Relaxed surfaces of Ti3Se4 (P63/m)

Miller indices refer to the conventional cell with roughly a = 9.7 Å, c = 3.5 Å. A slab's termination, or an adsorbate's site, needn't be the most stable one. Unless it was free, the lattice is the bulk crystal's, which may come from another functional.

A (11-20) slab (24 Se and 18 Ti atoms), relaxed in PBEsol with the first 20 atoms held:
42
Lattice="3.4989 0 0 0 16.9569 0 0 0 29.9746" pbc="T T F"
Se 2.624 11.012 11.99
Ti 2.624 3.049 12.094
Se 2.624 0.44 12.245
Se 2.624 5.505 12.751
Ti 0.875 12.626 12.835
Ti 0.875 15.858 13.22
Se 0.875 2.826 13.96
Se 2.624 14.131 13.96
Ti 2.624 1.099 14.701
Ti 2.624 4.331 15.086
Se 0.875 11.452 15.17
Se 0.875 16.517 15.675
Ti 0.875 13.908 15.826
Se 0.875 5.944 15.931
Se 2.624 2.534 16.885
Ti 2.624 11.527 16.989
Se 2.624 8.918 17.14
Se 2.624 13.983 17.646
Ti 0.875 4.147 17.73
Ti 0.875 7.38 18.115
Se 2.624 8.785 7.418
Ti 0.875 7.389 8.555
Se 2.624 5.572 8.943
Se 0.875 11.491 8.859
Ti 2.624 9.758 9.747
Se 0.875 3.033 10.309
Ti 2.624 12.725 10.265
Se 0.875 8.195 10.849
Ti 0.875 5.486 10.883
Se 0.875 14.409 11.008
Se 2.624 5.647 18.865
Se 0.875 11.31 18.865
Ti 2.624 9.573 19.594
Ti 2.624 12.839 20.005
Se 0.875 2.912 20.068
Se 0.875 8.042 20.578
Ti 0.875 5.42 20.758
Se 0.875 14.588 20.835
Ti 2.624 3.406 21.75
Se 2.624 10.993 21.836
Ti 0.875 12.702 22.238
Se 2.624 5.562 22.685

A (21-30) slab (32 Se and 24 Ti atoms), relaxed in PBEsol with the first 22 atoms held:
56
Lattice="3.4989 0 0 0 25.9021 0 0 0 27.2259" pbc="T T F"
Ti 2.624 0.014 11.343
Ti 0.875 11.686 11.689
Ti 0.875 21.631 11.665
Se 2.624 16.482 12.012
Se 0.875 24.221 12.01
Ti 2.624 3.115 12.332
Ti 2.624 19.073 12.357
Ti 0.875 14.787 12.678
Se 2.624 12.951 13.079
Se 0.875 4.54 13.467
Se 2.624 21.36 13.466
Se 2.624 1.011 13.759
Se 0.875 10.092 13.76
Se 0.875 18.501 14.147
Ti 2.624 16.665 14.548
Ti 0.875 2.435 14.894
Ti 0.875 12.38 14.869
Se 2.624 7.231 15.216
Se 0.875 14.971 15.214
Ti 2.624 19.766 15.537
Ti 2.624 9.822 15.561
Ti 0.875 5.536 15.883
Se 2.624 20.034 7.135
Se 0.875 3.129 7.357
Se 0.875 11.093 7.571
Se 0.875 7.585 8.066
Ti 2.624 9.374 8.356
Ti 0.875 20.826 8.587
Ti 0.875 5.136 8.688
Se 2.624 25.862 8.761
Ti 2.624 2.612 9.151
Ti 2.624 12.13 9.23
Ti 0.875 24.203 9.536
Se 2.624 22.325 9.798
Se 0.875 13.713 10.178
Se 2.624 4.881 10.387
Se 0.875 19.328 10.547
Se 2.624 10.105 10.686
Se 0.875 1.891 10.923
Se 2.624 3.659 16.303
Se 0.875 21.348 16.54
Se 2.624 12.124 16.679
Se 0.875 0.67 16.839
Se 2.624 17.739 17.047
Se 0.875 9.127 17.428
Ti 2.624 7.249 17.69
Ti 0.875 19.322 17.996
Ti 0.875 2.938 18.075
Ti 2.624 0.414 18.538
Se 0.875 5.59 18.465
Ti 2.624 10.627 18.639
Ti 0.875 22.078 18.87
Se 2.624 23.868 19.16
Se 2.624 20.36 19.655
Se 2.624 2.421 19.869
Se 0.875 11.419 20.091
